Relaxed structures: AlAs0.5625P0.4375/Al0.5Ga0.5As on GaAs(001)

Each layer is strained to the substrate's lattice, and an alloy is one quasirandom cell.

A superlattice of the two layers (Al36As39Ga12P9), relaxed in r2SCAN:
96
Lattice="7.9917 0 0 0 7.9917 0 0 0 33.4864" pbc="T T T"
Al 3.995 3.995 0.64
Al 4.036 0 0.678
Al 0.001 4.007 0.655
Al 7.951 7.98 0.693
As 5.987 4.004 2.049
P 5.986 7.983 2.049
As 2.005 4.006 2.068
As 2.004 7.982 2.065
Al 5.991 1.956 3.399
Al 5.955 6.035 3.431
Al 2 1.996 3.465
Al 2.04 5.997 3.498
As 4.02 1.992 4.843
As 7.967 1.992 4.843
P 4.022 6.001 4.826
As 7.969 6 4.838
Al 4.048 4.047 6.197
Al 7.938 3.999 6.246
Al 4.042 7.941 6.206
Al 7.944 7.988 6.256
As 2.013 4.012 7.587
P 5.977 4.011 7.593
As 2.013 7.976 7.587
P 5.977 7.977 7.594
Al 5.946 1.998 8.892
Al 5.989 5.994 8.936
Al 2.048 1.992 8.972
Al 2 6 9.016
P 4.022 1.99 10.295
As 7.968 1.991 10.295
P 4.02 6.001 10.293
P 7.967 6.002 10.291
Al 4.011 3.998 11.593
Al 7.978 4.047 11.641
Al 4.047 7.988 11.628
Al 7.939 7.942 11.673
As 2.016 4.014 13.012
As 5.977 4.012 13.038
As 2.013 7.975 13.009
P 5.977 7.973 13.03
Al 1.998 1.997 14.394
Al 5.993 1.954 14.369
Al 2.055 5.997 14.45
Al 5.938 6.036 14.426
As 4.002 1.991 15.789
As 7.984 1.986 15.791
P 4.003 6.004 15.811
As 7.987 6.006 15.787
Ga 4.005 4.034 17.164
Ga 7.983 4.001 17.19
Al 0.003 7.986 17.212
Ga 3.996 7.956 17.182
As 2.006 4.002 18.589
As 5.986 3.999 18.604
As 2.006 7.985 18.611
As 5.988 7.989 18.608
Al 2.008 2.003 20.005
Al 5.983 1.999 20.016
Al 2 5.988 20.015
Ga 5.991 5.992 20.019
As 0.002 1.999 21.416
As 3.994 1.998 21.434
As 0.002 5.993 21.43
As 3.994 5.994 21.435
Al 0 0.002 22.839
Al 3.996 0 22.849
Al 0 3.994 22.835
Ga 3.998 3.998 22.849
As 1.996 0.002 24.254
As 5.996 0.001 24.255
As 1.994 3.992 24.254
As 5.998 3.994 24.255
Al 1.997 1.998 25.669
Ga 5.992 2 25.675
Ga 1.998 5.99 25.667
Ga 5.993 5.991 25.669
As 0.002 1.998 27.083
As 3.993 2 27.082
As 0.001 5.994 27.081
As 3.995 5.992 27.083
Ga 3.998 0 28.494
Al 7.99 -0.001 28.491
Ga 0.002 3.997 28.495
Ga 3.994 3.996 28.499
As 1.994 0.002 29.903
As 5.998 0.003 29.906
As 1.997 3.994 29.925
As 5.995 3.991 29.91
Al 1.993 1.986 31.332
Al 5.998 1.995 31.328
Al 2 6.005 31.319
Ga 5.992 5.994 31.313
As 3.999 1.988 32.734
As 3.997 6.003 32.734
As 7.99 6.005 32.734
As 7.988 1.988 32.754
